Relaxed surfaces of Ba5SrMg2Si4O16 (P2)

Miller indices refer to the conventional cell with roughly a = 9.7 Å, b = 5.6 Å, c = 14.4 Å, beta = 90.3°. A slab's termination, or an adsorbate's site, needn't be the most stable one. Unless it was free, the lattice is the bulk crystal's, which may come from another functional.

A (001) slab (20 Ba, 8 Mg, 64 O, 16 Si and 4 Sr atoms), relaxed in r2SCAN with the first 52 atoms held:
112
Lattice="9.6737 0 0 0 11.1847 0 0 0 30.2503" pbc="T T F"
O 8.777 1.476 12.74
O 8.777 7.068 12.74
O 1.723 0.023 12.832
Sr 6.447 0.007 12.768
Ba 1.614 2.806 12.772
O 6.511 2.834 12.804
O 8.785 4.152 12.848
O 4.042 4.312 12.794
O 1.723 5.615 12.832
Sr 6.447 5.599 12.768
Ba 1.614 8.399 12.772
O 6.511 8.427 12.804
O 8.785 9.745 12.848
O 4.042 9.904 12.794
O 4.03 1.338 12.908
O 4.03 6.931 12.908
Si 8.035 2.796 13.411
Si 8.035 8.388 13.411
Si 3.253 0.003 13.476
Si 3.253 5.595 13.476
O 8.066 2.679 15.005
O 8.066 8.271 15.005
Ba 0 0.081 15.125
Ba 4.837 2.879 15.125
O 3.218 5.483 15.08
Ba 0 5.673 15.125
Ba 4.837 8.471 15.125
O 3.218 11.076 15.08
O 1.608 2.679 15.245
O 6.455 5.483 15.171
O 1.608 8.271 15.245
O 6.455 11.076 15.171
Si 6.421 0.003 16.774
Si 1.639 2.796 16.839
Si 6.421 5.595 16.774
Si 1.639 8.388 16.839
O 5.643 1.338 17.342
O 5.643 6.931 17.342
O 7.95 0.023 17.418
O 3.163 2.834 17.447
O 0.889 4.152 17.403
O 7.95 5.615 17.418
O 3.163 8.427 17.447
O 0.889 9.745 17.403
Sr 3.226 0.007 17.483
O 0.896 1.476 17.51
Ba 8.06 2.806 17.478
O 5.631 4.312 17.456
Sr 3.226 5.599 17.483
O 0.896 7.068 17.51
Ba 8.06 8.399 17.478
O 5.631 9.904 17.456
Ba 4.654 2.556 8.033
O 2.01 3.135 8.089
Ba 0.166 5.781 8.088
O 1.464 7.933 8.125
O 6.026 0.429 8.181
O 7.4 6.529 8.292
O 5.777 4.454 9.219
Si 6.677 5.787 9.529
Si 6.334 0.123 9.72
Si 1.721 2.884 9.651
Si 1.561 8.283 9.68
Ba 7.983 8.532 10.112
O 0.931 1.55 10.195
Ba 8.105 2.753 10.246
O 7.891 0.052 10.255
O 0.886 4.169 10.259
Ba 3.366 5.669 10.261
O 3.08 8.337 10.335
O 0.839 9.653 10.254
Ba 3.153 11.042 10.258
O 3.223 2.828 10.373
O 0.787 7.007 10.397
O 5.647 9.962 10.364
O 5.663 1.421 10.504
O 7.917 5.336 10.51
O 5.749 6.796 10.457
Mg 9.631 11.179 11.438
Mg 4.879 8.405 11.525
Mg 9.637 5.597 11.605
Mg 4.773 2.686 11.719
Mg 4.901 8.279 18.531
Mg 0.036 0.004 18.646
Mg 4.795 2.812 18.726
Mg 0.042 5.586 18.813
O 4.011 7.013 19.746
O 1.756 10.929 19.74
O 3.925 1.204 19.794
O 8.887 1.415 19.854
O 6.594 2.744 19.916
O 4.027 4.37 19.886
O 6.451 8.42 19.878
Ba 6.308 0.076 19.99
O 8.835 4.061 19.996
Ba 6.521 5.45 19.993
O 1.782 5.644 19.996
Ba 1.568 8.345 20.004
O 8.788 9.762 19.992
Ba 1.691 2.94 20.139
O 8.743 7.142 20.055
Si 3.34 5.715 20.53
Si 8.113 2.691 20.57
Si 7.953 8.476 20.599
Si 2.997 0.195 20.721
O 3.896 10.046 21.032
O 2.274 0.936 21.958
O 8.21 2.341 22.126
O 3.647 6.021 22.069
Ba 9.508 0.189 22.162
Ba 5.019 8.149 22.217
O 7.664 8.727 22.161

A (001) slab (10 Ba, 4 Mg, 32 O, 8 Si and 2 Sr atoms), relaxed in r2SCAN with the first 26 atoms held:
56
Lattice="5.5924 0 0 0 9.6737 0 0 0 30.1027" pbc="T T F"
O 4.116 8.777 12.74
Ba 2.786 1.614 12.772
O 5.569 1.723 12.832
O 1.281 4.042 12.794
Sr 5.586 6.447 12.768
O 2.758 6.511 12.804
O 1.44 8.785 12.848
O 4.254 4.03 12.908
Si 2.797 8.035 13.411
Si 5.59 3.253 13.476
O 2.913 8.066 15.005
Ba 5.512 0 15.125
O 0.109 3.218 15.08
Ba 2.714 4.837 15.125
O 2.913 1.608 15.245
O 0.109 6.455 15.171
Si 2.797 1.639 16.839
Si 5.59 6.421 16.774
O 4.254 5.643 17.342
O 1.44 0.889 17.403
O 2.758 3.163 17.447
O 5.569 7.95 17.418
O 4.116 0.896 17.51
Sr 5.586 3.226 17.483
O 1.281 5.631 17.456
Ba 2.786 8.06 17.478
Ba 2.814 4.768 7.929
Ba 0.019 9.635 7.96
O 1.998 2.101 8.075
O 4.712 6.939 8.138
Si 2.574 1.743 9.536
Si 5.375 6.571 9.563
O 3.984 0.922 9.725
O 1.201 5.754 9.677
O 1.405 0.846 10.305
O 2.775 3.194 10.325
O 0.016 8.01 10.348
Ba 2.754 8.073 10.321
Ba 5.544 3.262 10.365
O 4.259 5.68 10.404
Mg 2.864 4.809 11.721
Mg 0.062 9.621 11.698
Mg 0.028 0.057 18.757
Mg 2.823 4.763 18.866
O 4.461 4.026 19.731
O 0.185 1.744 19.772
O 1.496 8.779 19.798
O 4.152 8.857 19.853
O 2.873 6.587 20.021
O 1.436 3.999 20.179
Ba 0.046 6.468 20.228
Si 0.053 3.197 20.487
Si 2.829 8.155 20.509
Ba 2.932 1.579 21.081
O 5.242 2.819 21.993
O 2.795 8.601 22.043

A (001) slab (10 Ba, 4 Mg, 32 O, 8 Si and 2 Sr atoms), relaxed in r2SCAN with the first 26 atoms held:
56
Lattice="5.5924 0 0 0 9.6737 0 0 0 30.1027" pbc="T T F"
O 4.116 8.777 12.74
Ba 2.786 1.614 12.772
O 5.569 1.723 12.832
O 1.281 4.042 12.794
Sr 5.586 6.447 12.768
O 2.758 6.511 12.804
O 1.44 8.785 12.848
O 4.254 4.03 12.908
Si 2.797 8.035 13.411
Si 5.59 3.253 13.476
O 2.913 8.066 15.005
Ba 5.512 0 15.125
O 0.109 3.218 15.08
Ba 2.714 4.837 15.125
O 2.913 1.608 15.245
O 0.109 6.455 15.171
Si 2.797 1.639 16.839
Si 5.59 6.421 16.774
O 4.254 5.643 17.342
O 1.44 0.889 17.403
O 2.758 3.163 17.447
O 5.569 7.95 17.418
O 4.116 0.896 17.51
Sr 5.586 3.226 17.483
O 1.281 5.631 17.456
Ba 2.786 8.06 17.478
Ba 3.119 4.816 7.908
Ba 5.353 9.666 7.926
O 3.681 2.148 8.091
O 4.726 6.977 8.165
Si 3.03 1.782 9.527
O 1.603 0.983 9.642
O 1.287 5.804 9.609
Si 5.451 6.606 9.567
O 4.168 0.858 10.305
O 2.842 3.227 10.321
O 0.082 8.045 10.347
Ba 2.755 8.095 10.313
Ba 0.127 3.274 10.351
O 4.361 5.699 10.423
Mg 2.916 4.819 11.713
Mg 5.515 9.631 11.697
Mg 0.026 0.058 18.759
Mg 2.822 4.764 18.866
O 4.464 4.028 19.726
O 0.186 1.746 19.772
O 1.495 8.773 19.792
O 4.152 8.855 19.857
O 2.872 6.584 20.024
O 1.438 3.999 20.183
Ba 0.047 6.47 20.234
Si 0.054 3.198 20.487
Si 2.827 8.153 20.507
Ba 2.937 1.579 21.079
O 5.23 2.833 21.992
O 2.777 8.599 22.042

A (101) slab (20 Ba, 8 Mg, 64 O, 16 Si and 4 Sr atoms), relaxed in r2SCAN with the first 46 atoms held:
112
Lattice="5.5924 0 0 0 17.3982 0 0 0 31.8693" pbc="T T F"
O 0.109 3.557 13.287
O 2.599 12.178 13.353
Si 2.797 5.898 13.619
Si 0.003 14.655 13.626
O 4.254 1.302 13.822
O 1.281 1.2 13.875
O 1.44 6.784 13.928
O 4.116 6.869 13.862
Mg 0.012 8.355 13.915
O 4.148 9.981 13.872
O 4.329 15.691 13.85
Mg 2.805 17.124 13.892
O 1.499 9.843 13.96
O 1.368 15.506 13.978
Si 5.59 2.206 14.151
Si 2.788 10.846 14.22
O 2.913 4.592 14.532
O 5.381 13.332 14.508
O 5.569 2.523 15.78
O 2.831 11.168 15.839
Ba 2.786 2.535 15.904
Ba 5.512 5.388 15.935
Ba 0.021 11.206 15.917
Ba 2.929 14.087 15.935
Ba 2.786 8.24 15.965
Ba 0.021 16.968 15.952
O 2.831 17.005 16.03
O 5.569 8.252 16.089
O 2.913 6.183 17.337
O 5.381 14.841 17.361
Si 2.788 17.328 17.65
Si 5.59 8.569 17.718
O 1.499 0.932 17.909
O 1.44 3.991 17.941
O 1.368 12.667 17.891
O 4.148 0.794 17.997
Mg 0.012 2.42 17.954
O 4.116 3.906 18.007
O 4.254 9.473 18.047
O 1.281 9.575 17.994
Mg 2.805 11.049 17.977
O 4.329 12.483 18.019
Si 0.003 13.519 18.243
Si 2.797 4.877 18.25
O 2.599 15.995 18.516
O 0.109 7.218 18.582
O 2.825 11.509 7.937
O 5.563 2.723 8.012
Ba 2.767 2.998 8.01
Ba 0.034 11.287 7.978
Ba 5.57 0.154 8.392
O 2.781 0.641 8.953
O 0.027 9.369 9.396
Si 2.833 12.116 9.431
Si 5.566 3.195 9.607
O 1.443 13.007 9.676
O 4.213 13.025 9.654
O 1.348 4.044 9.895
O 4.19 4.044 9.896
O 1.391 15.995 9.913
O 1.358 7.039 10.045
Mg 0.03 14.379 10.033
O 4.187 16.016 9.952
Mg 2.823 5.741 10.139
O 4.313 7.027 10.08
Si 2.779 16.854 10.109
Si 0.04 7.983 10.204
O 5.571 1.794 10.465
O 2.843 11.054 10.669
Ba 2.845 8.708 11.641
O 2.751 17.354 11.679
O 0.053 8.433 11.824
Ba 0.111 11.302 11.866
Ba 2.829 14.133 11.867
Ba 2.738 2.771 12.032
Sr 0.019 5.64 11.962
O 0.045 14.318 12.02
Sr 5.575 17.231 11.965
O 2.772 5.442 12.058
O 2.772 5.196 19.85
O 0.043 13.977 19.821
Ba 0.096 16.686 19.837
Ba 2.818 2.272 19.943
Ba 2.816 13.851 19.944
Sr 5.591 5.363 20.013
Ba 2.731 8.178 20.03
O 2.751 10.937 20.055
Sr 5.57 10.786 20.179
O 0.026 2.167 20.279
O 0.019 8.647 21.199
O 2.788 0.181 21.499
Si 2.785 11.376 21.669
Si 0.018 2.703 21.846
Mg 2.793 5.168 21.807
O 1.452 12.31 21.824
O 4.136 12.301 21.783
Mg 0.005 13.629 21.778
O 1.405 3.559 22.037
O 4.226 3.568 22.02
O 1.349 6.542 22.018
O 4.217 6.563 21.999
O 1.435 15.352 22.101
O 4.2 15.364 22.084
Si 5.584 7.469 22.32
Si 2.815 16.2 22.383
O 2.804 10.02 22.517
O 0.008 1.501 22.99
Ba 2.818 1.918 23.509
O 5.576 7.92 23.871
Ba 2.788 8.137 23.894
Ba 0.02 16.489 23.919
O 2.826 16.716 23.962

A (010) slab (20 Ba, 8 Mg, 64 O, 16 Si and 4 Sr atoms), relaxed in r2SCAN with the first 48 atoms held:
112
Lattice="9.6737 0 0 -0.0157 14.4503 0 0 0 26.8785" pbc="T T F"
O 8.036 7.078 11.837
O 1.622 7.373 11.837
Ba 4.837 0 11.952
Si 1.639 1.714 12.035
O 3.163 2.321 11.996
Ba 8.06 2.353 12.024
Mg 4.824 3.565 12.043
Si 8.058 5.488 12.026
Si 1.6 8.962 12.026
Mg 4.834 10.885 12.043
Ba 1.598 12.098 12.024
O 6.495 12.129 11.996
Si 8.019 12.737 12.035
Ba 1.625 4.856 12.063
O 6.533 4.855 12.069
O 3.125 9.596 12.069
Ba 8.033 9.595 12.063
O 1.608 0.12 12.152
Ba 4.829 7.225 12.167
O 8.05 14.33 12.152
O 0.896 2.385 13.355
O 8.829 4.964 13.386
O 0.829 9.486 13.386
O 8.761 12.065 13.355
O 5.643 2.217 13.492
O 4.014 12.233 13.492
O 3.991 4.732 13.567
O 5.667 9.718 13.567
O 3.224 7.057 14.619
O 6.434 7.393 14.619
Ba 0 0 14.75
Si 6.421 1.649 14.828
O 7.95 2.293 14.808
Sr 3.226 2.358 14.824
Mg 0.024 3.59 14.843
Si 3.228 5.468 14.834
Si 6.43 8.983 14.834
Mg 9.634 10.861 14.843
Sr 6.432 12.093 14.824
O 1.708 12.157 14.808
Si 3.237 12.801 14.828
O 6.455 0.046 14.94
O 1.704 4.849 14.88
Ba 6.448 4.842 14.852
Ba 3.21 9.608 14.852
O 7.954 9.602 14.88
O 3.203 14.405 14.94
Ba -0.008 7.225 14.959
O 5.762 2.268 7.94
O 3.896 12.183 7.94
O 3.83 4.643 8.004
O 5.828 9.808 8.004
Ba 6.168 4.915 8.821
Ba 3.49 9.535 8.821
Sr 3.604 2.292 8.935
Sr 6.054 12.158 8.935
O 2.763 7.035 8.972
O 6.895 7.416 8.972
Si 6.641 1.668 9.131
Si 2.986 5.436 9.122
Si 6.672 9.014 9.122
Si 3.017 12.783 9.131
O 6.872 0.058 9.228
O 8.15 2.394 9.182
O 1.484 4.732 9.249
O 8.174 9.719 9.249
O 1.508 12.056 9.182
O 2.786 14.392 9.228
Ba 0 0 9.521
Mg -0.004 3.559 9.552
Ba -0.008 7.225 9.552
Mg -0.012 10.891 9.552
O 5.788 2.212 10.507
O 3.851 5.056 10.544
O 5.807 9.394 10.544
O 3.87 12.238 10.507
O 0.852 2.233 10.696
O 8.822 4.84 10.729
O 0.836 9.61 10.729
O 8.806 12.218 10.696
O 5.614 2.292 16.106
O 4.044 12.159 16.106
O 4.003 5.007 16.201
O 5.655 9.444 16.201
O 1.009 2.156 16.284
O 8.649 12.295 16.284
O 8.713 4.935 16.378
O 0.945 9.516 16.378
Ba 4.837 0 17.3
Mg 4.829 3.608 17.288
Ba 4.829 7.225 17.344
Mg 4.829 10.842 17.288
O 3.31 2.49 17.584
O 7.562 7.059 17.601
O 2.095 7.391 17.601
O 6.347 11.96 17.584
Si 1.838 1.722 17.693
O 6.362 4.701 17.703
Si 7.846 5.466 17.741
Si 1.812 8.984 17.741
O 3.296 9.75 17.703
Si 7.82 12.728 17.693
O 2.115 0.131 17.79
O 7.543 14.319 17.79
Ba 8.316 2.295 18.017
Ba 1.364 4.902 18.043
Ba 8.294 9.548 18.043
Ba 1.342 12.156 18.017
O 0.972 2.393 18.871
O 8.686 12.057 18.871
O 8.716 4.922 18.966
O 0.942 9.528 18.966
